Relaxed crystal structures

Yb2FeH6 (Fm-3m), relaxed in r2SCAN:
{"group": "Fm-3m", "cell": {"a": 6.901}, "sites": [["Yb", "8c", 0.25, 0.25, 0.25], ["Fe", "4a", 0, 0, 0], ["H", "24e", 0.2328, 0, 0]]}

LiLuFeH6 (F-43m), relaxed in r2SCAN:
{"group": "F-43m", "cell": {"a": 6.495}, "sites": [["Lu", "4c", 0.25, 0.25, 0.25], ["Li", "4d", 0.75, 0.75, 0.75], ["Fe", "4a", 0, 0, 0], ["H", "24f", 0.241, 0, 0]]}

Li2LuYFe2H12 (P-4m2), relaxed in r2SCAN:
{"group": "P-4m2", "cell": {"a": 4.643, "c": 6.568}, "sites": [["Lu", "1a", 0, 0, 0], ["Y", "1c", 0.5, 0.5, 0.5], ["Li", "1b", 0.5, 0.5, 0], ["Li", "1d", 0, 0, 0.5], ["Fe", "2g", 0, 0.5, 0.2461], ["H", "2g", 0, 0.5, 0.4857], ["H", "2g", 0, 0.5, 0.0079], ["H", "8l", 0.2379, 0.26, 0.2448]]}

Th4Fe3H22 (P-43m), relaxed in r2SCAN:
{"group": "P-43m", "cell": {"a": 6.498}, "sites": [["Th", "4e", 0.2269, 0.2269, 0.2269], ["Fe", "3c", 0, 0.5, 0.5], ["H", "4e", 0.8741, 0.8741, 0.8741], ["H", "6g", 0.2414, 0.5, 0.5], ["H", "12h", 0.2571, 0.5, 0]]}

Li2LuYFe2H12 (I-42d), relaxed in r2SCAN:
{"group": "I-42d", "cell": {"a": 6.566, "c": 13.124}, "sites": [["Y", "4a", 0, 0, 0], ["Lu", "4b", 0, 0, 0.5], ["Li", "8c", 0, 0, 0.2525], ["Fe", "8d", 0.255, 0.25, 0.125], ["H", "8d", 0.4935, 0.25, 0.125], ["H", "8d", 0.0154, 0.25, 0.125], ["H", "16e", 0.2562, 0.0109, 0.1252], ["H", "16e", 0.2561, 0.2508, 0.0054]]}

Li2SmScFe2H12 (I-42d), relaxed in r2SCAN:
{"group": "I-42d", "cell": {"a": 6.541, "c": 13.048}, "sites": [["Sm", "4a", 0, 0, 0], ["Sc", "4b", 0, 0, 0.5], ["Li", "8c", 0, 0, 0.259], ["Fe", "8d", 0.2686, 0.25, 0.125], ["H", "8d", 0.5058, 0.25, 0.125], ["H", "8d", 0.0269, 0.25, 0.125], ["H", "16e", 0.2698, 0.0105, 0.126], ["H", "16e", 0.2709, 0.251, 0.0049]]}

Li2LuYFe2H12 (F-43m), relaxed in r2SCAN:
{"group": "F-43m", "cell": {"a": 13.122}, "sites": [["Lu", "16e", 0.1251, 0.1251, 0.1251], ["Y", "16e", 0.6249, 0.6249, 0.6249], ["Li", "16e", 0.373, 0.373, 0.373], ["Li", "16e", 0.8769, 0.8769, 0.8769], ["Fe", "4a", 0, 0, 0], ["Fe", "4b", 0.5, 0.5, 0.5], ["Fe", "24g", 0.0023, 0.25, 0.25], ["H", "24f", 0.1196, 0, 0], ["H", "24f", 0.3805, 0, 0], ["H", "24g", 0.1217, 0.25, 0.25], ["H", "24g", 0.8826, 0.25, 0.25], ["H", "96i", 0.0027, 0.1304, 0.2494]]}

Li2LuYFe2H12 (I-42d), relaxed in PBEsol:
{"group": "I-42d", "cell": {"a": 6.501, "c": 12.998}, "sites": [["Y", "4a", 0, 0, 0], ["Lu", "4b", 0, 0, 0.5], ["Li", "8c", 0, 0, 0.2519], ["Fe", "8d", 0.255, 0.25, 0.125], ["H", "8d", 0.4959, 0.25, 0.125], ["H", "8d", 0.0132, 0.25, 0.125], ["H", "16e", 0.2563, 0.0086, 0.1254], ["H", "16e", 0.2564, 0.2507, 0.0043]]}

Li2LuYFe2H12 (P3m1), relaxed in r2SCAN:
{"group": "P3m1", "cell": {"a": 4.583, "c": 7.887}, "sites": [["Lu", "1b", "1/3", "2/3", 0.8762], ["Y", "1c", "2/3", "1/3", 0.3763], ["Li", "1a", 0, 0, 0.6676], ["Li", "1a", 0, 0, 0.1525], ["Fe", "1b", "1/3", "2/3", 0.2344], ["Fe", "1c", "2/3", "1/3", 0.743], ["H", "3d", 0.1719, 0.8281, 0.352], ["H", "3d", 0.8279, 0.1721, 0.8611], ["H", "3d", 0.4944, 0.5056, 0.121], ["H", "3d", 0.5043, 0.4957, 0.6305]]}

Li2LuYFe2H12 (P-4m2), relaxed in r2SCAN:
{"group": "P-4m2", "cell": {"a": 4.746, "c": 6.713}, "sites": [["Lu", "1a", 0, 0, 0], ["Y", "1c", 0.5, 0.5, 0.5], ["Li", "2g", 0, 0.5, 0.7521], ["Fe", "2g", 0, 0.5, 0.2466], ["H", "2g", 0, 0.5, 0.4829], ["H", "2g", 0, 0.5, 0.0132], ["H", "8l", 0.2334, 0.2635, 0.2451]]}
